Relaxed surfaces of CsTiW8Nb2N44Si22 (Pm)

Miller indices refer to the conventional cell with roughly a = 7.7 Å, b = 13.0 Å, c = 10.5 Å, beta = 93.0°. A slab's termination, or an adsorbate's site, needn't be the most stable one. Unless it was free, the lattice is the bulk crystal's, which may come from another functional.

A (010) slab (1 Cs, 44 N, 2 Nb, 22 Si, 1 Ti and 8 W atoms), relaxed in r2SCAN with the first 44 atoms held:
78
Lattice="7.6941 0 0 -0.5482 10.4729 0 0 0 26.412" pbc="T T F"
N 6.05 0.315 11.237
N 1.108 1.269 11.239
N 3.857 2.219 11.239
N 6.603 3.178 11.242
N 1.649 4.129 11.233
N 4.391 5.085 11.219
N 7.147 6.036 11.212
N 2.188 6.976 11.22
N 4.943 7.937 11.23
N 2.747 9.834 11.234
N -0.002 8.891 11.255
Si 4.407 0.629 11.737
Si 2.207 2.526 11.749
Si 4.95 3.492 11.738
Si 5.49 6.353 11.729
Si 3.295 8.254 11.726
Si 7.152 1.58 11.774
Si -0.005 4.443 11.761
Si 2.752 5.394 11.753
Si 0.542 7.311 11.752
Si 6.04 9.211 11.757
Si 1.104 10.164 11.759
N 4.408 0.586 13.469
N 7.164 1.558 13.481
N 2.233 2.525 13.471
N 4.937 3.541 13.459
N -0.011 4.501 13.467
N 2.741 5.405 13.472
N 5.488 6.359 13.46
N 0.542 7.311 13.471
N 3.282 8.224 13.461
N 6.013 9.183 13.489
N 1.133 10.159 13.49
W 2.801 0.923 14.717
Nb 5.498 1.942 14.717
Nb 0.548 2.892 14.717
W 3.297 3.814 14.717
W 6.035 4.789 14.717
W 1.094 5.739 14.717
W 3.841 6.66 14.717
W 6.58 7.62 14.717
W 1.648 8.573 14.717
W 4.374 9.469 14.717
Ti -0.54 10.446 14.717
Cs 1.108 5.661 8.534
N 7.163 1.558 15.946
N 6.012 9.184 15.94
N 1.134 10.159 15.938
N 4.407 0.585 15.959
N 2.235 2.521 15.956
N 4.936 3.54 15.969
N -0.013 4.499 15.965
N 2.743 5.405 15.961
N 5.485 6.36 15.967
N 0.541 7.312 15.962
N 3.284 8.228 15.966
Si 4.406 0.63 17.699
Si 7.152 1.583 17.662
Si 2.205 2.532 17.689
Si 4.95 3.495 17.7
Si -0.002 4.448 17.696
Si 2.747 5.395 17.703
Si 5.492 6.352 17.711
Si 0.543 7.306 17.703
Si 3.293 8.251 17.712
Si 6.041 9.21 17.68
Si 1.102 10.163 17.678
N 6.05 0.316 18.185
N 1.107 1.269 18.181
N 3.857 2.218 18.182
N 6.6 3.175 18.176
N 1.651 4.123 18.174
N 4.393 5.084 18.197
N 7.141 6.038 18.195
N 2.191 6.982 18.188
N 4.943 7.939 18.188
N -0.003 8.895 18.166
N 2.747 9.836 18.187

A (010) slab (2 Cs, 88 N, 4 Nb, 44 Si, 2 Ti and 16 W atoms), relaxed in r2SCAN:
156
Lattice="10.4873 0 0 0.8043 15.3671 0 0 0 29.4338" pbc="T T F"
Cs 5.995 6.308 8.451
N 6.06 0.24 11.217
N 3.228 0.93 11.237
N 0.401 1.629 11.229
N 8.07 2.338 11.227
N 5.251 3.04 11.221
N 2.416 3.72 11.235
N 10.077 4.429 11.232
N 7.25 5.138 11.225
N 4.442 5.823 11.239
N 1.611 6.511 11.241
N 6.456 7.908 11.218
N 3.633 8.603 11.245
N 0.802 9.306 11.239
N 8.472 10.011 11.232
N 5.651 10.708 11.219
N 2.818 11.395 11.238
N 10.484 12.107 11.232
N 7.662 12.812 11.226
N 4.835 13.502 11.239
N 2.014 14.195 11.234
N 9.688 14.906 11.248
N 9.277 7.219 11.258
Si 6.46 1.865 11.726
Si 3.63 2.555 11.738
Si 0.799 3.249 11.737
Si 8.473 3.959 11.735
Si 6.861 9.557 11.735
Si 4.034 10.243 11.741
Si 1.202 10.935 11.74
Si 8.873 11.649 11.722
Si 6.048 12.343 11.724
Si 3.217 13.032 11.74
Si 8.073 14.443 11.721
Si 5.246 15.136 11.728
Si 1.609 0.458 11.765
Si 9.285 1.168 11.75
Si 5.643 4.65 11.777
Si 2.807 5.346 11.76
Si 10.493 6.049 11.77
Si 7.676 6.761 11.777
Si 4.836 7.459 11.786
Si 2.007 8.142 11.785
Si 9.686 8.855 11.768
Si 10.896 13.734 11.751
N 1.583 0.451 13.473
N 9.26 1.201 13.481
N 6.466 1.88 13.459
N 3.68 2.573 13.458
N 0.757 3.255 13.466
N 8.442 3.98 13.466
N 5.656 4.669 13.488
N 2.809 5.323 13.478
N 10.486 6.024 13.496
N 7.671 6.76 13.488
N 4.898 7.457 13.485
N 1.988 8.13 13.488
N 9.661 8.877 13.496
N 6.867 9.548 13.465
N 4.08 10.246 13.461
N 1.159 10.932 13.471
N 8.851 11.653 13.459
N 6.057 12.341 13.457
N 3.203 13.001 13.466
N 10.891 13.703 13.484
N 8.08 14.445 13.454
N 5.296 15.147 13.45
W 7.668 0.713 14.705
W 4.87 1.406 14.708
Nb 2.05 2.092 14.712
W 9.63 2.819 14.714
W 6.852 3.501 14.725
W 4.038 4.19 14.726
W 1.177 4.839 14.721
W 8.877 5.59 14.728
W 6.076 6.292 14.739
Nb 3.258 6.983 14.731
Ti 10.859 7.677 14.727
W 8.07 8.397 14.728
W 5.272 9.089 14.726
Nb 2.453 9.775 14.722
W 10.032 10.503 14.719
W 7.254 11.184 14.709
W 4.441 11.874 14.708
W 1.579 12.523 14.713
W 9.279 13.274 14.706
W 6.478 13.975 14.694
Nb 3.661 14.667 14.703
Ti 11.262 15.36 14.707
N 1.586 0.447 15.946
N 9.259 1.194 15.938
N 6.058 12.352 15.946
N 10.888 13.708 15.937
N 8.073 14.443 15.946
N 5.3 15.141 15.949
N 6.465 1.865 15.969
N 3.677 2.562 15.973
N 0.757 3.249 15.963
N 8.448 3.97 15.975
N 5.655 4.658 15.977
N 2.801 5.317 15.968
N 10.489 6.02 15.95
N 7.677 6.761 15.98
N 4.893 7.464 15.984
N 1.985 8.134 15.961
N 9.662 8.884 15.952
N 6.869 9.563 15.975
N 4.082 10.257 15.976
N 1.159 10.939 15.967
N 8.844 11.664 15.968
N 3.211 13.007 15.956
Si 1.605 0.459 17.648
Si 5.238 15.142 17.648
Si 9.284 1.172 17.666
Si 6.459 1.873 17.698
Si 3.632 2.559 17.692
Si 0.8 3.251 17.694
Si 8.471 3.965 17.712
Si 5.646 4.66 17.71
Si 2.815 5.349 17.694
Si 10.494 6.051 17.682
Si 7.671 6.759 17.713
Si 4.844 7.453 17.706
Si 2.011 8.142 17.669
Si 9.687 8.852 17.683
Si 6.862 9.548 17.708
Si 4.032 10.239 17.696
Si 1.201 10.933 17.696
Si 8.875 11.643 17.699
Si 6.045 12.333 17.657
Si 3.209 13.03 17.673
Si 10.895 13.733 17.664
Si 8.078 14.445 17.657
N 6.054 0.225 18.216
N 3.231 0.919 18.189
N 0.4 1.622 18.194
N 8.069 2.328 18.202
N 5.249 3.024 18.215
N 2.416 3.711 18.195
N 10.081 4.423 18.202
N 7.26 5.128 18.208
N 4.433 5.818 18.195
N 1.612 6.511 18.2
N 9.286 7.222 18.186
N 6.462 7.924 18.216
N 3.63 8.614 18.197
N 0.803 9.312 18.205
N 8.472 10.021 18.206
N 5.653 10.723 18.212
N 2.819 11.404 18.199
N 10.479 12.113 18.202
N 7.652 12.822 18.209
N 4.844 13.506 18.194
N 2.013 14.194 18.193
N 9.679 14.902 18.175
Cs 6.398 13.992 20.983
